Relaxed crystal structures

CaMgP2O7 (P-1), relaxed in r2SCAN+U:
{"group": "P-1", "cell": {"a": 6.437, "b": 6.531, "c": 6.622, "alpha": 66.14, "beta": 87.03, "gamma": 82.51}, "sites": [["Ca", "2i", 0.14, 0.2312, 0.3203], ["Mg", "2i", 0.3512, 0.4017, 0.7251], ["P", "2i", 0.1419, 0.7307, 0.2493], ["P", "2i", 0.3709, 0.8615, 0.8276], ["O", "2i", 0.029, 0.3949, 0.7828], ["O", "2i", 0.066, 0.8837, 0.3631], ["O", "2i", 0.2195, 0.8947, 0.0169], ["O", "2i", 0.2716, 0.7066, 0.7534], ["O", "2i", 0.3283, 0.5542, 0.3646], ["O", "2i", 0.3742, 0.1023, 0.6575], ["O", "2i", 0.4158, 0.2439, 0.063]]}
